Relaxed structures from a DFT study of a Si dangling bond (backed by two N and one O) near the interface of Si2N2O on Si(001)

They can include metastable forms and reference structures, such as a clean host or a free molecule. Learned potentials proposed many of the starting structures, and made any amorphous part.

A reaction's end (H10N50O25Si161), relaxed in r2SCAN:
246
Lattice="11.5491 0 0 0 11.5491 0 -0.0578 0.2343 28.0609" pbc="T T T"
O 7.371 7.463 0.103
N 11.324 0.238 0.171
H 3.524 9.781 0.318
N 3.505 3.34 0.358
Si 9.498 3.911 0.719
Si 6.551 11.49 0.672
Si 1.373 0.347 0.905
Si 5.106 3.697 0.925
Si 5.902 7.6 0.86
Si 1.364 7.778 0.906
Si 9.703 0.102 0.986
Si 10.477 7.807 0.992
Si 2.078 4.032 1.138
Si 5.816 1.808 2.109
Si 9.626 5.869 2.08
Si 5.947 9.635 2.078
Si 1.86 9.817 2.07
Si 5.595 5.699 2.199
Si 9.525 2.064 2.253
Si 9.747 9.673 2.251
Si 1.67 2.1 2.415
Si 1.924 5.989 2.362
Si 3.884 9.755 3.38
Si 3.806 1.916 3.486
Si 7.651 5.807 3.454
Si 7.624 1.988 3.594
Si 11.476 5.776 3.598
Si 7.768 9.612 3.558
Si 0.066 9.744 3.638
Si 11.358 2.044 3.745
Si 3.826 5.929 3.691
Si 3.824 0.043 4.885
Si 3.832 3.881 4.869
Si 7.672 3.933 4.902
Si 7.677 7.703 4.912
Si 11.524 7.759 4.928
Si 3.861 7.896 4.917
Si 7.691 11.575 4.906
Si 11.502 0.079 5.019
Si 11.474 3.949 5.051
Si 1.921 0.071 6.296
Si 5.753 0.06 6.255
Si 1.927 3.894 6.271
Si 5.741 3.937 6.25
Si 9.541 3.934 6.341
Si 9.595 7.746 6.303
Si 1.92 7.783 6.274
Si 5.765 7.801 6.3
Si 9.568 11.595 6.337
Si 5.759 2.009 7.609
Si 1.937 5.825 7.613
Si 5.732 5.841 7.638
Si 1.919 1.996 7.652
Si 9.576 1.994 7.669
Si 9.58 5.838 7.695
Si 1.896 9.698 7.656
Si 5.76 9.724 7.663
Si 9.573 9.675 7.686
Si 3.845 2.022 8.994
Si 7.652 2.007 9.016
Si 11.527 1.998 8.996
Si 0.008 5.799 8.983
Si 3.82 5.817 9.015
Si 7.645 5.832 9.031
Si 3.828 9.714 9.02
Si 11.527 9.69 9.021
Si 7.654 9.72 9.056
Si 0.003 7.721 10.322
Si 3.824 7.754 10.333
Si -0.018 0.092 10.364
Si 3.836 0.126 10.366
Si 7.658 0.118 10.409
Si -0.007 3.897 10.398
Si 3.816 3.903 10.417
Si 7.658 3.901 10.416
Si 7.641 7.764 10.36
Si 9.612 7.727 11.636
Si 9.613 0.105 11.727
Si 1.912 0.163 11.723
Si 5.719 7.724 11.71
Si 1.916 7.758 11.694
Si 5.726 0.127 11.774
Si 1.893 3.897 11.815
Si 5.732 3.88 11.794
Si 9.611 3.892 11.763
Si 9.625 9.654 12.946
Si 1.906 9.742 12.953
Si 5.696 9.676 12.988
Si 5.747 5.814 13.118
Si 1.922 5.871 13.115
Si 9.575 5.859 13.058
Si 9.657 1.981 13.178
Si 1.89 1.996 13.262
Si 5.721 2.01 13.257
Si 7.669 9.541 14.205
Si 3.773 9.698 14.339
Si 0 9.825 14.277
Si 11.493 5.99 14.388
Si 7.735 1.938 14.528
Si 3.851 5.8 14.511
Si 7.679 5.775 14.471
Si 3.789 1.986 14.709
Si 11.517 2.039 14.69
Si 7.662 11.366 15.593
Si 7.601 7.749 15.733
Si 3.779 7.804 15.72
Si -0.019 7.996 15.664
Si 0.002 4.189 15.848
Si 7.824 3.887 15.905
Si 3.799 11.443 15.909
Si 11.439 11.493 15.938
Si 3.808 4.003 16.088
Si 9.56 8.219 16.907
Si 5.848 10.693 16.894
Si 1.856 7.867 17.078
Si 5.653 8.176 17.062
Si 5.899 3.671 17.226
Si 9.369 11.118 17.166
Si 9.741 4.416 17.323
Si 1.799 4.644 17.325
Si 1.827 11.107 17.253
O 9.294 1.008 17.999
N 1.688 6.304 18.026
N 1.906 9.447 17.975
N 9.106 9.588 18.052
N 6.09 2.195 18.262
H 10.083 3.347 18.284
O 5.321 7.268 18.432
O 1.49 3.508 18.491
Si 9.772 6.579 18.463
N 1.932 0.663 18.598
N 6.313 4.694 18.623
Si 6.16 0.496 18.723
N 8.262 7.151 19.091
Si 1.729 2.207 19.416
Si 5.505 5.977 19.422
Si 8.857 1.459 19.483
Si 6.648 3.265 19.504
Si 8.303 8.846 19.477
N 11.022 7.045 19.644
N 4.86 11.213 19.601
Si 3.318 0.344 19.704
Si 1.116 6.555 19.679
Si 1.655 9.456 19.679
N 7.505 0.477 19.871
H 7.919 6.671 19.919
O 6.819 9.385 19.925
N 3.376 2.052 19.956
N 8.248 3.017 19.967
N 4.109 5.136 19.992
O 0.077 9.656 20.022
N 2.108 7.911 20.333
O 10.129 1.166 20.443
N 2.517 10.632 20.598
Si 4.12 3.411 20.658
Si 10.848 8.403 20.719
Si 5.515 10.009 20.742
O 5.713 3.121 20.842
N 1.338 5.312 20.781
O 6.273 6.471 20.831
N 0.812 2.486 20.937
N 9.229 8.786 20.944
Si 2.999 5.47 21.238
N 4.731 8.587 21.424
Si 7.5 0.334 21.588
Si 10.851 2.063 21.591
Si 8.438 3.265 21.683
O 10.05 3.493 21.788
Si 1.34 3.902 21.784
Si 3.08 8.125 21.799
N 3.057 3.875 21.87
N 6.032 11.131 21.982
H 7.697 4.438 22.125
Si 5.91 7.451 22.105
O -0.017 8.203 22.184
Si 2.421 10.776 22.272
N 8.719 10.976 22.337
N 8.042 1.769 22.487
N 3.056 6.578 22.512
Si 8.686 9.293 22.485
N 7.167 8.479 22.746
O 3.614 11.729 22.707
O 1.075 11.408 22.852
N 2.598 9.256 22.975
Si 5.134 0.321 23.208
N 10.757 1.418 23.215
Si 9.14 0.715 23.408
N 5.172 2.032 23.377
H 6.05 2.533 23.405
N 0.809 4.262 23.439
N 5.379 6.39 23.465
H 6.78 8.821 23.627
Si 11.106 8.079 23.745
Si 0.815 1.075 23.893
O 7.949 6.06 23.854
N 10.538 6.501 23.93
N 9.736 9.125 23.918
N 2.202 2.115 23.956
Si 3.772 5.966 23.987
Si 3.877 2.602 24.294
N 3.499 4.305 24.429
Si 11.32 5.105 24.427
Si 6.53 5.976 24.607
Si 2.224 9.352 24.635
Si 1.894 3.668 24.661
Si 9.212 5.945 24.813
N 0.89 8.226 24.841
N 5.407 11.36 24.807
N 8.523 11.566 24.904
N 9.873 4.354 25.011
H 1.844 10.696 24.967
H 5.238 10.411 25.117
O 6.548 4.48 25.228
Si 9.211 10.037 25.284
N 3.194 6.754 25.412
O 0.575 0.706 25.456
O 3.514 9.249 25.693
O 6.447 7.127 25.763
N 0.648 5.55 25.888
Si 1.505 6.991 25.879
N 4.128 2.077 25.967
Si 5.431 0.989 26.051
N 6.874 1.967 26.124
O 8.085 9.197 26.12
O 8.924 6.687 26.232
N 9.799 1.743 26.315
N 1.635 3.252 26.331
O 10.417 10.493 26.286
Si 8.262 0.987 26.363
Si 9.764 3.437 26.442
Si 10.98 0.481 26.545
Si 6.88 3.63 26.595
Si 7.711 7.706 26.604
Si 3.565 7.913 26.64
Si 2.943 2.442 27.144
Si 0.795 4.428 27.257
N 8.373 3.887 27.363
N 1.995 7.694 27.387
O 5.477 11.68 27.442
O 5.786 4.231 27.582
H 10.018 8.183 27.641
N 10.79 3.977 27.697
O 4.737 7.912 27.714
O 2.399 1.028 27.797
H 3.702 10.469 27.84
N 8.148 0.297 28.002

A reaction's end (H10N50O25Si161), relaxed in r2SCAN:
246
Lattice="11.5491 0 0 0 11.5491 0 -0.0578 0.2343 28.0609" pbc="T T T"
O 7.363 7.469 0.084
N 11.316 0.244 0.151
N 3.497 3.346 0.339
H 3.493 9.786 0.284
Si 9.49 3.917 0.699
Si 6.543 11.496 0.653
Si 5.894 7.606 0.841
Si 1.365 0.352 0.886
Si 5.097 3.703 0.906
Si 1.356 7.784 0.887
Si 9.695 0.107 0.967
Si 10.469 7.813 0.973
Si 2.07 4.037 1.119
Si 5.808 1.813 2.089
Si 9.617 5.875 2.061
Si 5.939 9.641 2.058
Si 1.852 9.823 2.052
Si 9.517 2.07 2.233
Si 5.587 5.704 2.18
Si 9.739 9.679 2.232
Si 1.916 5.995 2.342
Si 1.662 2.106 2.396
Si 7.643 5.813 3.434
Si 3.876 9.761 3.36
Si 3.798 1.922 3.466
Si 7.76 9.618 3.539
Si 7.616 1.993 3.574
Si 11.468 5.782 3.579
Si 0.058 9.749 3.619
Si 11.349 2.05 3.726
Si 3.818 5.934 3.671
Si 3.824 3.886 4.85
Si 3.816 0.049 4.866
Si 7.664 3.939 4.883
Si 7.669 7.708 4.893
Si 11.515 7.765 4.908
Si 3.853 7.902 4.898
Si 7.683 11.581 4.887
Si 11.494 0.085 5
Si 11.466 3.955 5.032
Si 5.745 0.066 6.236
Si 5.733 3.943 6.231
Si 1.913 0.076 6.277
Si 9.56 0.052 6.318
Si 1.919 3.899 6.252
Si 9.533 3.94 6.322
Si 1.912 7.789 6.255
Si 5.756 7.807 6.281
Si 9.587 7.751 6.284
Si 1.911 2.001 7.633
Si 5.75 2.014 7.59
Si 9.567 2 7.65
Si 1.928 5.831 7.594
Si 5.724 5.846 7.619
Si 1.888 9.703 7.637
Si 5.751 9.729 7.644
Si 9.572 5.843 7.675
Si 9.564 9.681 7.667
Si 3.837 2.027 8.974
Si 7.644 2.012 8.997
Si 11.518 2.004 8.977
Si -0.001 5.805 8.963
Si 3.812 5.822 8.996
Si 7.636 5.838 9.012
Si 3.819 9.719 9.001
Si 7.646 9.726 9.037
Si 11.519 9.695 9.001
Si 3.828 0.131 10.347
Si 11.522 0.098 10.345
Si -0.005 7.726 10.303
Si 3.816 7.759 10.314
Si 7.633 7.769 10.341
Si 7.65 0.124 10.389
Si -0.016 3.903 10.379
Si 3.808 3.909 10.398
Si 7.65 3.907 10.397
Si 9.604 7.733 11.617
Si 9.605 0.111 11.708
Si 1.904 0.169 11.703
Si 9.602 3.898 11.744
Si 5.711 7.729 11.691
Si 1.908 7.763 11.675
Si 5.718 0.133 11.755
Si 1.884 3.903 11.796
Si 5.724 3.886 11.775
Si 1.898 9.747 12.934
Si 9.616 9.66 12.927
Si 9.566 5.864 13.039
Si 5.687 9.681 12.968
Si 5.739 5.82 13.099
Si 1.914 5.876 13.096
Si 1.882 2.001 13.242
Si 5.712 2.015 13.238
Si 9.648 1.986 13.159
Si 7.66 9.547 14.186
Si 3.765 9.704 14.32
Si -0.008 9.83 14.258
Si 11.485 5.996 14.369
Si 7.727 1.943 14.509
Si 3.843 5.806 14.492
Si 7.67 5.781 14.452
Si 3.781 1.992 14.69
Si 11.508 2.045 14.671
Si -0.027 8.002 15.645
Si 7.654 11.372 15.575
Si 3.771 7.809 15.7
Si 7.593 7.754 15.714
Si -0.006 4.194 15.829
Si 7.816 3.893 15.886
Si 3.79 11.448 15.89
Si 11.431 11.498 15.919
Si 3.8 4.008 16.069
Si 9.552 8.225 16.888
Si 5.84 10.698 16.875
Si 5.644 8.182 17.043
Si 1.848 7.873 17.059
Si 9.361 11.124 17.147
Si 5.891 3.677 17.207
Si 1.819 11.113 17.233
Si 9.732 4.422 17.303
Si 1.791 4.65 17.306
O 9.286 1.014 17.98
N 1.68 6.31 18.007
N 1.898 9.453 17.956
N 9.098 9.594 18.033
N 6.082 2.2 18.243
H 10.075 3.353 18.265
Si 9.764 6.585 18.444
O 5.313 7.274 18.413
O 1.482 3.514 18.472
N 1.924 0.669 18.578
N 6.305 4.701 18.604
Si 6.152 0.502 18.703
N 8.254 7.157 19.072
Si 1.721 2.212 19.397
Si 5.497 5.983 19.403
Si 8.848 1.465 19.464
Si 6.64 3.271 19.485
Si 8.295 8.852 19.458
N 11.014 7.051 19.625
N 4.852 11.219 19.582
Si 3.31 0.35 19.684
Si 1.108 6.561 19.66
Si 1.647 9.461 19.66
N 7.497 0.483 19.852
N 3.368 2.058 19.937
N 8.24 3.023 19.948
H 7.911 6.677 19.899
O 6.811 9.391 19.906
N 4.101 5.141 19.973
O 0.069 9.662 20.003
N 2.1 7.917 20.314
O 10.121 1.172 20.424
Si 4.112 3.417 20.638
N 2.509 10.638 20.579
Si 10.84 8.408 20.7
Si 5.507 10.015 20.722
O 5.705 3.126 20.823
N 1.33 5.318 20.762
O 6.265 6.476 20.812
N 0.804 2.491 20.918
N 9.221 8.792 20.925
Si 2.991 5.475 21.219
N 4.723 8.593 21.405
Si 7.491 0.34 21.569
Si 10.843 2.069 21.572
Si 8.43 3.271 21.664
O 10.042 3.499 21.769
Si 1.332 3.907 21.764
Si 3.072 8.131 21.78
N 3.049 3.88 21.851
N 6.024 11.137 21.963
H 7.689 4.443 22.107
Si 5.902 7.457 22.086
O -0.025 8.208 22.165
Si 2.413 10.781 22.253
N 8.71 10.982 22.318
N 8.034 1.775 22.468
N 3.048 6.584 22.493
Si 8.678 9.298 22.465
N 7.159 8.485 22.727
O 3.606 11.735 22.689
O 1.067 11.414 22.833
N 2.59 9.262 22.956
Si 5.126 0.327 23.189
N 10.749 1.424 23.195
Si 9.132 0.72 23.389
N 5.164 2.038 23.358
H 6.042 2.538 23.387
N 0.801 4.268 23.419
N 5.371 6.396 23.446
H 6.772 8.827 23.608
Si 11.098 8.085 23.726
O 7.941 6.066 23.835
Si 0.806 1.081 23.874
N 2.194 2.121 23.937
N 10.53 6.507 23.911
N 9.728 9.131 23.899
Si 3.765 5.971 23.968
Si 3.869 2.607 24.275
N 3.491 4.311 24.41
Si 11.313 5.111 24.408
Si 1.886 3.674 24.641
Si 6.522 5.982 24.588
Si 2.216 9.357 24.615
Si 9.204 5.951 24.794
N 0.882 8.232 24.822
N 5.4 11.365 24.788
H 1.836 10.701 24.947
N 8.514 11.572 24.885
N 9.865 4.36 24.991
H 5.232 10.416 25.097
O 6.54 4.485 25.209
Si 9.203 10.042 25.265
O 0.567 0.712 25.437
N 3.187 6.759 25.393
O 6.439 7.132 25.744
O 3.507 9.254 25.672
N 4.12 2.082 25.947
N 0.641 5.556 25.868
Si 1.497 6.997 25.86
Si 5.423 0.994 26.032
N 6.866 1.972 26.105
O 8.076 9.203 26.101
O 8.917 6.692 26.213
Si 8.254 0.992 26.344
N 9.791 1.748 26.296
N 1.626 3.257 26.311
O 10.409 10.499 26.267
Si 9.756 3.443 26.423
Si 10.973 0.487 26.526
Si 6.872 3.635 26.576
Si 7.703 7.712 26.585
Si 3.558 7.919 26.62
Si 2.935 2.448 27.125
Si 0.787 4.434 27.237
N 8.365 3.893 27.344
N 1.987 7.701 27.368
O 5.469 11.684 27.423
O 5.778 4.236 27.563
H 10.01 8.19 27.621
N 10.782 3.983 27.678
O 4.729 7.919 27.694
O 2.39 1.035 27.778
H 3.709 10.476 27.826
N 8.14 0.303 27.983

A reaction's end (H10N50O25Si161), relaxed in HSE06:
246
Lattice="11.5491 0 0 0 11.5491 0 -0.0578 0.2343 28.0609" pbc="T T T"
O 7.357 7.475 0.093
N 11.325 0.234 0.165
H 3.538 9.78 0.345
N 3.51 3.331 0.367
Si 9.511 3.91 0.727
Si 6.558 11.504 0.673
Si 1.372 0.343 0.902
Si 5.105 3.689 0.943
Si 5.893 7.605 0.853
Si 1.361 7.769 0.906
Si 9.707 0.105 0.98
Si 10.475 7.805 1.01
Si 2.084 4.024 1.14
Si 5.82 1.806 2.127
Si 9.628 5.865 2.094
Si 5.947 9.641 2.074
Si 1.858 9.813 2.067
Si 5.593 5.703 2.202
Si 9.532 2.062 2.256
Si 9.748 9.68 2.255
Si 1.673 2.095 2.416
Si 1.924 5.985 2.364
Si 3.883 9.757 3.378
Si 3.806 1.913 3.491
Si 7.649 5.808 3.458
Si 7.632 1.989 3.602
Si 11.479 5.774 3.603
Si 7.767 9.614 3.558
Si 0.068 9.743 3.639
Si 11.362 2.043 3.75
Si 3.826 5.931 3.694
Si 3.823 0.041 4.889
Si 3.832 3.88 4.869
Si 7.674 3.935 4.908
Si 7.677 7.705 4.913
Si 11.524 7.759 4.928
Si 3.86 7.899 4.918
Si 7.693 11.574 4.909
Si 11.505 0.078 5.022
Si 11.477 3.948 5.055
Si 1.921 0.07 6.3
Si 5.753 0.06 6.256
Si 1.93 3.893 6.274
Si 5.741 3.936 6.252
Si 9.543 3.936 6.345
Si 9.595 7.746 6.303
Si 1.919 7.785 6.275
Si 5.764 7.802 6.3
Si 9.57 11.594 6.338
Si 5.758 2.008 7.61
Si 1.937 5.826 7.613
Si 5.731 5.841 7.638
Si 1.92 1.996 7.654
Si 9.576 1.993 7.67
Si 9.581 5.839 7.696
Si 1.895 9.697 7.658
Si 5.759 9.723 7.664
Si 9.573 9.674 7.687
Si 3.845 2.022 8.995
Si 7.652 2.006 9.016
Si 11.527 1.999 8.997
Si 0.008 5.799 8.983
Si 3.82 5.817 9.015
Si 7.644 5.832 9.031
Si 3.827 9.715 9.02
Si 11.526 9.69 9.022
Si 7.654 9.721 9.055
Si 0.003 7.721 10.321
Si 3.823 7.755 10.331
Si -0.02 0.092 10.364
Si 3.835 0.126 10.366
Si 7.657 0.118 10.408
Si -0.008 3.898 10.397
Si 3.814 3.904 10.417
Si 7.657 3.901 10.415
Si 7.641 7.764 10.36
Si 9.612 7.727 11.634
Si 9.612 0.105 11.726
Si 1.911 0.163 11.721
Si 5.717 7.727 11.708
Si 1.915 7.757 11.693
Si 5.724 0.128 11.773
Si 1.891 3.897 11.814
Si 5.73 3.881 11.793
Si 9.61 3.892 11.763
Si 9.625 9.654 12.945
Si 1.906 9.741 12.951
Si 5.693 9.677 12.986
Si 5.743 5.818 13.112
Si 1.92 5.871 13.113
Si 9.573 5.859 13.056
Si 9.655 1.98 13.176
Si 1.887 1.994 13.26
Si 5.717 2.01 13.255
Si 7.668 9.544 14.201
Si 3.771 9.696 14.338
Si 0 9.825 14.276
Si 11.491 5.992 14.387
Si 7.731 1.94 14.524
Si 3.849 5.801 14.507
Si 7.673 5.78 14.463
Si 3.786 1.983 14.706
Si 11.514 2.037 14.689
Si 7.658 11.367 15.59
Si 3.774 7.803 15.719
Si 7.598 7.753 15.727
Si -0.022 7.998 15.664
Si -0.002 4.188 15.845
Si 7.815 3.894 15.895
Si 3.795 11.438 15.908
Si 11.438 11.489 15.939
Si 3.805 4.001 16.08
Si 9.554 8.227 16.905
Si 5.846 10.686 16.892
Si 1.851 7.864 17.081
Si 5.652 8.173 17.055
Si 5.896 3.664 17.225
Si 9.365 11.118 17.162
Si 9.729 4.428 17.308
Si 1.797 4.641 17.323
Si 1.828 11.1 17.259
O 9.291 1.001 18.003
N 1.686 6.3 18.023
N 1.905 9.443 17.978
N 9.105 9.592 18.045
N 6.088 2.19 18.257
H 10.049 3.357 18.271
O 5.328 7.253 18.417
O 1.497 3.495 18.479
Si 9.771 6.588 18.457
N 1.939 0.655 18.604
N 6.308 4.683 18.62
Si 6.159 0.493 18.722
N 8.264 7.161 19.086
Si 1.733 2.204 19.418
Si 5.504 5.97 19.415
Si 8.851 1.455 19.483
Si 6.644 3.255 19.502
Si 8.306 8.854 19.471
N 11.023 7.043 19.637
N 4.862 11.212 19.599
Si 3.32 0.339 19.707
Si 1.116 6.553 19.676
Si 1.662 9.45 19.682
N 7.498 0.479 19.871
H 7.908 6.682 19.906
O 6.824 9.393 19.923
N 3.374 2.047 19.961
N 8.246 3.013 19.961
N 4.109 5.127 19.987
O 0.087 9.649 20.03
N 2.111 7.903 20.331
O 10.124 1.168 20.441
N 2.531 10.622 20.604
Si 4.12 3.411 20.653
Si 10.85 8.397 20.715
Si 5.521 10.014 20.743
O 5.71 3.116 20.838
N 1.343 5.309 20.777
O 6.265 6.47 20.822
N 0.81 2.487 20.931
N 9.234 8.795 20.934
Si 3 5.469 21.231
N 4.735 8.592 21.423
Si 7.498 0.335 21.587
Si 10.849 2.063 21.586
Si 8.438 3.258 21.674
O 10.048 3.488 21.78
Si 1.343 3.898 21.783
Si 3.085 8.127 21.792
N 3.059 3.876 21.867
N 6.03 11.136 21.985
H 7.697 4.429 22.12
Si 5.908 7.449 22.098
O -0.031 8.182 22.182
Si 2.427 10.77 22.279
N 8.713 10.975 22.337
N 8.046 1.765 22.481
N 3.073 6.579 22.5
Si 8.687 9.292 22.476
N 7.172 8.471 22.735
O 3.618 11.712 22.736
O 1.086 11.421 22.844
N 2.589 9.246 22.974
Si 5.138 0.321 23.22
N 10.759 1.415 23.205
Si 9.144 0.715 23.401
N 5.169 2.031 23.386
H 6.042 2.537 23.395
N 0.805 4.262 23.434
N 5.384 6.392 23.464
H 6.791 8.803 23.62
Si 11.097 8.072 23.742
Si 0.817 1.083 23.886
O 7.95 6.049 23.86
N 10.532 6.498 23.946
N 9.734 9.127 23.91
N 2.197 2.129 23.956
Si 3.776 5.969 23.98
Si 3.869 2.604 24.295
N 3.496 4.311 24.427
Si 11.318 5.101 24.426
Si 6.532 5.988 24.612
Si 2.208 9.34 24.632
Si 1.892 3.683 24.666
Si 9.208 5.94 24.824
N 0.88 8.213 24.837
N 5.421 11.366 24.817
H 1.804 10.68 24.948
N 8.535 11.577 24.903
N 9.876 4.356 25.023
H 5.221 10.428 25.134
O 6.548 4.506 25.262
Si 9.216 10.044 25.276
O 0.572 0.707 25.446
N 3.194 6.769 25.398
O 6.451 7.156 25.747
O 3.487 9.261 25.704
N 0.674 5.527 25.872
Si 1.506 6.982 25.869
Si 5.44 1.006 26.05
N 4.129 2.082 25.965
N 6.885 1.978 26.123
O 8.101 9.203 26.118
O 8.913 6.687 26.236
N 9.805 1.747 26.319
N 1.642 3.245 26.334
O 10.421 10.498 26.278
Si 8.27 0.994 26.364
Si 10.982 0.482 26.539
Si 9.771 3.439 26.452
Si 6.891 3.636 26.61
Si 7.71 7.719 26.599
Si 3.552 7.919 26.638
Si 2.946 2.44 27.148
Si 0.805 4.42 27.256
N 8.386 3.886 27.376
N 1.985 7.679 27.384
O 5.482 11.708 27.448
O 5.803 4.213 27.613
N 10.799 3.983 27.702
O 4.722 7.911 27.712
H 10.009 8.169 27.661
O 2.398 1.029 27.801
H 3.715 10.483 27.877
N 8.152 0.306 28.002

A reaction's end (H10N50O25Si161), relaxed in HSE06:
246
Lattice="11.5491 0 0 0 11.5491 0 -0.0578 0.2343 28.0609" pbc="T T T"
N 11.317 0.24 0.146
O 7.349 7.481 0.073
N 3.501 3.336 0.348
H 3.551 9.781 0.33
Si 9.502 3.916 0.707
Si 6.549 11.509 0.653
Si 5.885 7.61 0.833
Si 1.364 0.348 0.882
Si 5.096 3.694 0.923
Si 1.352 7.774 0.886
Si 9.699 0.111 0.96
Si 10.466 7.811 0.991
Si 2.076 4.03 1.12
Si 1.85 9.818 2.047
Si 5.812 1.811 2.107
Si 9.619 5.87 2.074
Si 5.939 9.646 2.055
Si 9.524 2.068 2.236
Si 5.585 5.708 2.182
Si 9.74 9.685 2.235
Si 1.916 5.99 2.344
Si 1.665 2.1 2.396
Si 7.641 5.813 3.438
Si 3.876 9.762 3.358
Si 3.798 1.918 3.471
Si 7.759 9.62 3.538
Si 7.624 1.995 3.582
Si 11.47 5.78 3.584
Si 0.06 9.749 3.619
Si 11.354 2.049 3.73
Si 3.818 5.936 3.674
Si 3.824 3.886 4.849
Si 3.815 0.046 4.869
Si 7.666 3.941 4.888
Si 7.669 7.71 4.893
Si 11.516 7.764 4.908
Si 3.852 7.905 4.898
Si 7.685 11.58 4.889
Si 11.497 0.083 5.002
Si 11.469 3.953 5.036
Si 5.745 0.066 6.236
Si 5.733 3.942 6.232
Si 1.913 0.075 6.28
Si 1.921 3.898 6.254
Si 9.535 3.941 6.325
Si 1.911 7.79 6.255
Si 5.756 7.808 6.28
Si 9.587 7.752 6.284
Si 9.562 11.6 6.319
Si 1.912 2.001 7.634
Si 5.75 2.014 7.59
Si 1.929 5.831 7.593
Si 5.723 5.847 7.618
Si 1.887 9.703 7.639
Si 5.751 9.729 7.644
Si 9.568 1.999 7.65
Si 9.573 5.845 7.676
Si 9.565 9.68 7.668
Si 3.837 2.028 8.975
Si 7.644 2.012 8.997
Si 11.519 2.004 8.977
Si 0 5.805 8.963
Si 3.812 5.823 8.995
Si 7.636 5.838 9.012
Si 3.819 9.72 9
Si 7.646 9.726 9.036
Si 11.518 9.695 9.002
Si 3.827 0.131 10.346
Si 11.521 0.098 10.344
Si -0.005 7.726 10.302
Si 3.815 7.76 10.311
Si 7.633 7.77 10.34
Si 7.649 0.123 10.389
Si -0.016 3.903 10.378
Si 3.806 3.909 10.397
Si 7.649 3.907 10.396
Si 9.604 7.732 11.614
Si 9.604 0.111 11.707
Si 1.903 0.169 11.702
Si 9.602 3.897 11.743
Si 5.709 7.732 11.688
Si 1.907 7.763 11.673
Si 5.716 0.134 11.753
Si 1.883 3.902 11.795
Si 5.722 3.887 11.773
Si 1.898 9.746 12.931
Si 9.617 9.659 12.925
Si 9.565 5.865 13.037
Si 5.685 9.683 12.967
Si 5.735 5.823 13.093
Si 1.912 5.876 13.094
Si 1.879 2 13.24
Si 5.709 2.015 13.235
Si 9.647 1.986 13.157
Si 7.66 9.549 14.181
Si 3.763 9.702 14.318
Si -0.008 9.83 14.256
Si 7.665 5.786 14.444
Si 11.483 5.997 14.368
Si 7.723 1.946 14.505
Si 3.841 5.806 14.488
Si 3.778 1.989 14.686
Si 11.506 2.042 14.67
Si -0.031 8.004 15.645
Si 7.65 11.372 15.571
Si 3.765 7.809 15.699
Si 7.59 7.759 15.707
Si -0.011 4.194 15.826
Si 7.807 3.899 15.876
Si 3.787 11.443 15.888
Si 11.43 11.495 15.919
Si 3.797 4.006 16.06
Si 9.546 8.232 16.886
Si 5.837 10.692 16.872
Si 5.644 8.178 17.035
Si 1.843 7.87 17.062
Si 9.357 11.124 17.142
Si 5.887 3.669 17.205
Si 1.82 11.106 17.239
Si 9.72 4.434 17.288
Si 1.788 4.646 17.303
O 9.283 1.006 17.983
N 1.677 6.306 18.004
N 1.897 9.448 17.959
N 9.097 9.597 18.026
N 6.08 2.195 18.238
H 10.04 3.362 18.252
Si 9.762 6.593 18.437
O 5.32 7.259 18.397
O 1.489 3.501 18.46
N 1.931 0.66 18.585
N 6.3 4.689 18.601
Si 6.15 0.499 18.703
N 8.256 7.166 19.067
Si 1.725 2.209 19.398
Si 5.495 5.975 19.396
Si 8.843 1.46 19.463
Si 6.635 3.261 19.482
Si 8.298 8.859 19.451
N 11.014 7.048 19.618
N 4.854 11.217 19.58
Si 3.312 0.345 19.687
Si 1.108 6.558 19.657
Si 1.653 9.455 19.663
N 7.49 0.484 19.852
N 3.366 2.052 19.942
N 8.237 3.018 19.941
H 7.9 6.687 19.887
O 6.815 9.399 19.903
N 4.101 5.133 19.968
O 0.079 9.654 20.011
N 2.103 7.909 20.312
O 10.116 1.173 20.421
Si 4.111 3.416 20.633
N 2.522 10.627 20.585
Si 10.842 8.402 20.695
Si 5.512 10.019 20.724
O 5.702 3.121 20.818
N 1.334 5.314 20.757
O 6.257 6.475 20.803
N 0.802 2.493 20.912
N 9.225 8.8 20.915
Si 2.992 5.475 21.212
N 4.727 8.597 21.404
Si 7.49 0.34 21.567
Si 10.841 2.068 21.566
Si 8.43 3.263 21.655
O 10.04 3.494 21.76
Si 1.335 3.904 21.764
N 3.051 3.881 21.848
Si 3.077 8.133 21.773
N 6.022 11.142 21.965
H 7.689 4.435 22.1
Si 5.9 7.454 22.079
O -0.039 8.188 22.162
Si 2.418 10.776 22.259
N 8.705 10.981 22.318
N 8.037 1.771 22.461
N 3.064 6.584 22.481
Si 8.679 9.297 22.456
N 7.163 8.477 22.715
O 3.61 11.719 22.713
O 1.077 11.426 22.825
N 2.581 9.252 22.955
Si 5.13 0.327 23.199
N 10.75 1.42 23.185
Si 9.135 0.72 23.381
N 5.16 2.037 23.366
H 6.034 2.542 23.377
N 0.797 4.267 23.414
N 5.375 6.398 23.445
H 6.779 8.813 23.597
Si 11.089 8.078 23.723
O 7.941 6.054 23.84
Si 0.808 1.088 23.866
N 2.189 2.134 23.936
N 10.524 6.504 23.926
N 9.726 9.133 23.891
Si 3.768 5.975 23.96
Si 3.861 2.61 24.275
N 3.487 4.317 24.408
Si 11.309 5.106 24.406
Si 1.883 3.688 24.647
Si 6.524 5.994 24.593
Si 2.199 9.345 24.613
Si 9.2 5.945 24.805
N 0.872 8.218 24.818
N 5.412 11.372 24.797
H 1.794 10.685 24.929
N 8.526 11.583 24.883
N 9.867 4.361 25.003
H 5.218 10.432 25.114
O 6.54 4.512 25.242
Si 9.208 10.05 25.257
O 0.564 0.713 25.427
N 3.185 6.775 25.379
O 6.443 7.162 25.728
O 3.477 9.266 25.685
Si 1.498 6.988 25.849
N 4.12 2.088 25.946
N 0.666 5.532 25.852
Si 5.432 1.011 26.03
N 6.877 1.984 26.103
O 8.092 9.209 26.099
O 8.905 6.693 26.217
Si 8.261 0.999 26.344
N 9.797 1.752 26.299
N 1.634 3.25 26.314
O 10.413 10.503 26.258
Si 9.763 3.445 26.433
Si 10.974 0.488 26.52
Si 6.883 3.642 26.59
Si 7.702 7.725 26.579
Si 3.543 7.924 26.619
Si 2.938 2.445 27.128
Si 0.797 4.425 27.236
N 8.377 3.892 27.356
N 1.976 7.684 27.364
O 5.474 11.713 27.428
O 5.795 4.218 27.593
H 10.001 8.175 27.641
N 10.791 3.989 27.682
O 4.714 7.916 27.693
O 2.39 1.034 27.781
H 3.696 10.493 27.856
N 8.143 0.312 27.982
